Relaxed structures: Fddd RuGa2(001) on F-43m GaAs(111)A

3 cells of RuGa2(001) on 4 of GaAs(111)A, with [310] along [10-1]; the film is strained by −2.1% and −2.1% in the plane and +1.7% along its normal. The learned potential PET-MAD placed the film on the substrate, for up to three pairs of terminations. DFT then relaxed up to 6 Å on each side of the interface, with the rest of the substrate held and the rest of the film rigid, and the same atoms of each slab alone.

The interface (28 As, 94 Ga and 33 Ru atoms), relaxed in r2SCAN+rVV10:
155
Lattice="7.9899 0 0 3.9949 6.9194 0 0 0 60.48" pbc="T T F"
As 4.051 2.331 7.311
As 7.944 2.33 7.313
As 5.997 5.704 7.308
Ga 0.418 0.232 8.41
Ga 3.59 0.231 8.407
Ga 2.004 2.982 8.407
Ga 5.997 3.459 8.388
As 5.994 3.458 10.842
As 9.989 3.481 10.816
As 8.008 6.909 10.82
As 11.969 6.908 10.819
Ga 1.998 1.155 11.644
Ga 5.993 1.17 11.64
Ga 4.011 4.605 11.641
Ga 7.975 4.605 11.64
As 1.998 1.153 14.098
As 5.992 1.153 14.098
As 3.995 4.613 14.098
As 7.99 4.613 14.098
Ga 3.995 2.307 14.913
Ga 7.99 2.307 14.913
Ga 5.992 5.766 14.913
Ga 9.987 5.766 14.913
As 3.995 2.307 17.36
As 7.99 2.307 17.36
As 5.992 5.766 17.36
As 9.987 5.766 17.36
Ga 0 0 18.175
Ga 3.995 0 18.175
Ga 1.998 3.46 18.175
Ga 5.992 3.46 18.175
As 0 0 20.622
As 3.995 0 20.622
As 1.998 3.46 20.622
As 5.992 3.46 20.622
Ga 1.998 1.153 21.437
Ga 5.992 1.153 21.437
Ga 3.995 4.613 21.437
Ga 7.99 4.613 21.437
As 1.998 1.153 23.883
As 5.992 1.153 23.883
As 3.995 4.613 23.883
As 7.99 4.613 23.883
Ga 9.988 5.773 24.63
Ga 3.979 2.314 24.725
Ga 8.01 2.321 24.729
Ga 5.994 5.74 24.741
As 10.049 5.056 26.971
As 4.052 2.179 27.189
As 7.99 2.269 27.191
As 6.009 5.527 27.234
Ga 8.191 6.687 27.383
Ga 11.868 6.763 27.354
Ga 5.985 3.25 28.534
Ga 2.015 1.834 28.674
As 10.053 6.728 29.09
Ga 4.538 1.264 31.02
Ga 7.339 1.265 31.044
Ga 3.296 3.523 30.986
Ga 8.574 3.592 30.956
Ga 7.228 5.777 30.968
Ga 4.606 5.887 30.967
Ru 1.929 1.242 31.065
Ru 5.921 3.488 31.054
Ru 9.878 5.77 31.203
Ga 5.231 0.048 33.288
Ga 2.601 0.051 33.257
Ru 7.917 0.053 33.281
Ru 3.921 2.357 33.291
Ga 6.577 2.369 33.277
Ga 9.222 2.359 33.251
Ru 7.898 4.648 33.296
Ga 10.596 4.633 33.311
Ga 5.237 4.668 33.252
Ga 1.254 0.042 35.471
Ru 3.914 0.048 35.487
Ga 6.59 0.056 35.477
Ga 5.241 2.343 35.481
Ga 2.581 2.362 35.471
Ru 7.91 2.352 35.484
Ru 3.922 4.662 35.488
Ga 6.576 4.667 35.475
Ga 9.229 4.653 35.484
Ga 3.243 1.188 37.677
Ru 5.914 1.201 37.676
Ga 8.585 1.213 37.676
Ga 4.59 3.519 37.676
Ga 7.238 3.494 37.677
Ru 9.909 3.508 37.676
Ru 5.914 5.814 37.676
Ga 8.585 5.825 37.676
Ga 11.233 5.801 37.677
Ru 1.919 1.2 39.881
Ga 4.591 1.212 39.88
Ga 7.237 1.189 39.878
Ga 3.242 3.495 39.878
Ru 5.914 3.506 39.881
Ga 8.585 3.518 39.88
Ga 4.591 5.825 39.88
Ga 7.237 5.802 39.878
Ru 9.909 5.813 39.881
Ga 5.24 0.035 42.085
Ru 7.911 0.048 42.083
Ga 2.593 0.059 42.084
Ga 9.235 2.341 42.085
Ru 3.916 2.355 42.083
Ga 6.588 2.366 42.084
Ga 5.24 4.648 42.085
Ru 7.911 4.661 42.083
Ga 10.583 4.672 42.084
Ga 1.245 0.036 44.286
Ru 3.917 0.046 44.288
Ga 6.588 0.059 44.288
Ga 5.24 2.342 44.286
Ga 2.593 2.365 44.288
Ru 7.912 2.353 44.288
Ga 9.235 4.649 44.286
Ru 3.917 4.659 44.288
Ga 6.588 4.671 44.288
Ga 3.243 1.188 46.492
Ru 5.914 1.201 46.49
Ga 8.585 1.213 46.491
Ga 4.59 3.519 46.491
Ga 7.238 3.494 46.492
Ru 9.909 3.508 46.49
Ru 5.914 5.814 46.49
Ga 8.585 5.825 46.491
Ga 11.233 5.801 46.492
Ru 1.919 1.2 48.653
Ga 4.594 1.207 48.691
Ga 7.234 1.197 48.69
Ga 3.239 3.504 48.69
Ru 5.914 3.507 48.653
Ga 8.589 3.513 48.691
Ga 4.594 5.819 48.691
Ga 7.234 5.81 48.69
Ru 9.909 5.813 48.653
Ru 7.909 0.045 50.822
Ru 3.914 2.352 50.822
Ru 7.909 4.658 50.822
Ga 5.261 0.033 50.91
Ga 2.565 0.061 50.91
Ga 9.256 2.339 50.91
Ga 6.56 2.367 50.91
Ga 5.261 4.646 50.91
Ga 10.555 4.674 50.91
Ru 3.914 0.046 52.982
Ru 7.909 2.352 52.982
Ru 3.914 4.659 52.982
Ga 1.216 0.045 53.235
Ga 6.611 0.044 53.228
Ga 2.616 2.35 53.228
Ga 5.211 2.352 53.235
Ga 6.611 4.657 53.228
Ga 9.206 4.658 53.235

The strained slab of Fddd RuGa2(001) alone (66 Ga and 33 Ru atoms), relaxed in r2SCAN+rVV10:
99
Lattice="7.9899 0 0 3.9949 6.9194 0 0 0 35.84" pbc="T T F"
Ga 4.584 1.208 6.826
Ga 7.265 1.174 6.826
Ga 3.27 3.481 6.826
Ga 8.579 3.514 6.826
Ga 4.584 5.82 6.826
Ga 7.265 5.787 6.826
Ru 1.929 1.191 7.005
Ru 5.924 3.497 7.005
Ru 9.919 5.804 7.005
Ga 2.615 0.025 9.103
Ru 7.922 0.038 9.136
Ga 5.239 0.051 9.104
Ru 3.927 2.344 9.136
Ga 6.61 2.331 9.103
Ga 9.234 2.357 9.104
Ga 10.605 4.638 9.103
Ga 5.239 4.664 9.104
Ru 7.922 4.651 9.136
Ga 1.259 0.03 11.313
Ru 3.927 0.038 11.32
Ga 6.595 0.046 11.314
Ga 5.254 2.336 11.313
Ru 7.922 2.344 11.32
Ga 2.6 2.353 11.314
Ga 9.249 4.643 11.313
Ru 3.927 4.651 11.32
Ga 6.595 4.659 11.314
Ga 3.253 1.179 13.512
Ru 5.924 1.192 13.511
Ga 8.596 1.203 13.511
Ga 4.601 3.509 13.511
Ga 7.248 3.485 13.512
Ru 9.919 3.498 13.511
Ru 5.924 5.805 13.511
Ga 8.596 5.816 13.511
Ga 11.243 5.791 13.512
Ru 1.929 1.19 15.716
Ga 4.601 1.202 15.715
Ga 7.247 1.179 15.713
Ga 3.252 3.486 15.713
Ru 5.924 3.497 15.716
Ga 8.596 3.509 15.715
Ga 4.601 5.815 15.715
Ga 7.247 5.792 15.713
Ru 9.919 5.803 15.716
Ga 2.603 0.05 17.919
Ga 5.25 0.025 17.92
Ru 7.922 0.039 17.918
Ru 3.927 2.345 17.918
Ga 9.245 2.332 17.92
Ga 6.598 2.356 17.919
Ga 5.25 4.638 17.92
Ru 7.922 4.652 17.918
Ga 10.593 4.663 17.919
Ga 1.255 0.026 20.121
Ru 3.927 0.037 20.123
Ga 6.598 0.049 20.123
Ga 5.25 2.333 20.121
Ru 7.922 2.344 20.123
Ga 2.603 2.355 20.123
Ru 3.927 4.65 20.123
Ga 9.245 4.639 20.121
Ga 6.598 4.662 20.123
Ga 3.253 1.179 22.327
Ru 5.924 1.192 22.326
Ga 8.596 1.203 22.326
Ga 4.601 3.509 22.326
Ga 7.248 3.485 22.327
Ru 9.919 3.498 22.326
Ru 5.924 5.805 22.326
Ga 8.596 5.816 22.326
Ga 11.243 5.791 22.327
Ru 1.93 1.191 24.488
Ga 4.604 1.197 24.526
Ga 7.245 1.188 24.525
Ga 3.25 3.494 24.525
Ru 5.924 3.497 24.488
Ga 8.599 3.504 24.526
Ga 4.604 5.81 24.526
Ga 7.245 5.801 24.525
Ru 9.919 5.804 24.488
Ga 5.271 0.023 26.745
Ru 7.919 0.036 26.658
Ga 2.575 0.051 26.746
Ru 3.924 2.342 26.658
Ga 9.266 2.33 26.745
Ga 6.57 2.358 26.746
Ga 5.271 4.636 26.745
Ru 7.919 4.649 26.658
Ga 10.565 4.664 26.746
Ru 3.925 0.036 28.817
Ru 7.92 2.342 28.817
Ru 3.925 4.649 28.817
Ga 1.226 0.036 29.07
Ga 6.621 0.034 29.064
Ga 2.626 2.341 29.064
Ga 5.221 2.342 29.07
Ga 6.621 4.647 29.064
Ga 9.216 4.649 29.07

The interface (28 As, 94 Ga and 33 Ru atoms), relaxed in r2SCAN+rVV10:
155
Lattice="7.9899 0 0 3.9949 6.9194 0 0 0 60.48" pbc="T T F"
Ga 7.99 0.002 7.334
As 4 2.304 8.2
As 7.991 2.205 8.624
As 5.91 5.815 8.615
As 10.081 5.816 8.621
Ga 3.998 0.146 9.282
Ga 2.131 3.383 9.277
Ga 5.864 3.388 9.281
Ga 0.01 0 9.843
As 5.997 3.462 11.81
As 9.984 3.462 11.805
As 7.992 6.913 11.809
As 0.001 0.001 12.144
Ga 1.998 1.153 12.698
Ga 5.992 1.153 12.698
Ga 3.995 4.613 12.698
Ga 7.99 4.613 12.698
As 1.998 1.153 15.145
As 5.992 1.153 15.145
As 3.995 4.613 15.145
As 7.99 4.613 15.145
Ga 3.995 2.307 15.96
Ga 7.99 2.307 15.96
Ga 5.992 5.766 15.96
Ga 9.987 5.766 15.96
As 3.995 2.307 18.406
As 7.99 2.307 18.406
As 5.992 5.766 18.406
As 9.987 5.766 18.406
Ga 0 0 19.222
Ga 3.995 0 19.222
Ga 1.998 3.46 19.222
Ga 5.992 3.46 19.222
As 0 0 21.668
As 3.995 0 21.668
As 1.998 3.46 21.668
As 5.992 3.46 21.668
Ga 1.998 1.153 22.484
Ga 5.992 1.153 22.484
Ga 3.995 4.613 22.484
Ga 7.99 4.613 22.484
As 6.044 1.165 24.931
As 3.975 4.625 24.887
As 1.969 1.106 24.953
As 7.945 4.604 24.986
Ga 3.995 2.302 25.552
Ga 9.964 5.763 25.696
Ga 8.036 2.315 25.885
Ga 5.93 5.729 25.867
As 3.899 2.326 27.925
As 10.263 5.888 28.085
As 5.848 6.072 28.427
As 7.789 2.125 28.574
Ga 9.865 3.555 28.64
Ga 5.8 3.665 28.691
Ga 8.17 6.916 28.754
Ga 7.8 0.525 30.889
Ga 3.792 2.85 30.907
Ga 10.547 5.138 30.875
Ga 2.51 0.527 30.987
Ru 9.139 2.838 30.995
Ru 5.196 5.142 30.975
Ga 7.85 5.161 31.017
Ru 5.133 0.504 31.107
Ga 6.46 2.783 31.066
Ga 1.827 1.685 33.207
Ga 4.481 1.687 33.209
Ru 7.165 1.67 33.223
Ru 3.16 3.988 33.196
Ga 5.824 4.027 33.221
Ga 8.475 3.958 33.217
Ga 4.48 6.296 33.184
Ru 7.139 6.288 33.24
Ga 9.835 6.273 33.202
Ru 3.158 1.68 35.413
Ga 5.826 1.685 35.409
Ga 8.482 1.669 35.415
Ga 4.476 3.971 35.41
Ru 7.15 3.983 35.416
Ga 9.824 3.994 35.41
Ga 5.816 6.296 35.413
Ga 8.481 6.283 35.411
Ru 11.146 6.287 35.412
Ru 1.159 0.524 37.606
Ga 3.831 0.536 37.607
Ga 6.478 0.511 37.608
Ga 2.483 2.818 37.608
Ru 5.154 2.831 37.606
Ga 7.826 2.842 37.607
Ga 3.831 5.149 37.607
Ga 6.478 5.124 37.608
Ru 9.149 5.137 37.606
Ga 2.482 0.512 39.809
Ru 5.154 0.523 39.812
Ga 7.826 0.535 39.811
Ga 3.831 2.841 39.811
Ga 6.477 2.818 39.809
Ru 9.149 2.829 39.812
Ru 5.154 5.136 39.812
Ga 7.826 5.148 39.811
Ga 10.472 5.125 39.809
Ga 1.833 1.689 42.014
Ga 4.481 1.664 42.015
Ru 7.152 1.678 42.014
Ru 3.157 3.984 42.014
Ga 5.828 3.995 42.014
Ga 8.476 3.971 42.015
Ga 4.481 6.277 42.015
Ru 7.152 6.291 42.014
Ga 9.823 6.302 42.014
Ru 3.157 1.676 44.219
Ga 5.828 1.688 44.218
Ga 8.475 1.665 44.217
Ga 4.48 3.972 44.217
Ru 7.152 3.983 44.219
Ga 9.823 3.995 44.218
Ga 5.828 6.301 44.218
Ga 8.475 6.278 44.217
Ru 11.147 6.289 44.219
Ru 1.159 0.524 46.421
Ga 3.831 0.536 46.422
Ga 6.478 0.511 46.423
Ga 2.483 2.818 46.423
Ru 5.154 2.831 46.421
Ga 7.826 2.842 46.422
Ga 3.831 5.149 46.422
Ga 6.478 5.124 46.423
Ru 9.149 5.137 46.421
Ga 2.48 0.52 48.621
Ru 5.155 0.523 48.584
Ga 7.829 0.53 48.621
Ga 3.834 2.836 48.621
Ga 6.475 2.827 48.621
Ru 9.15 2.83 48.584
Ru 5.154 5.136 48.584
Ga 7.829 5.143 48.621
Ga 10.47 5.133 48.621
Ga 1.806 1.691 50.841
Ga 4.501 1.662 50.841
Ru 7.149 1.675 50.753
Ru 3.154 3.981 50.753
Ga 5.801 3.997 50.841
Ga 8.496 3.969 50.841
Ga 4.501 6.275 50.841
Ru 7.149 6.288 50.753
Ga 9.795 6.303 50.841
Ru 3.155 1.675 52.913
Ru 7.15 3.982 52.913
Ru 11.145 6.288 52.913
Ga 5.852 1.673 53.159
Ga 8.446 1.675 53.166
Ga 4.451 3.981 53.166
Ga 9.846 3.98 53.159
Ga 5.851 6.286 53.159
Ga 8.446 6.288 53.166
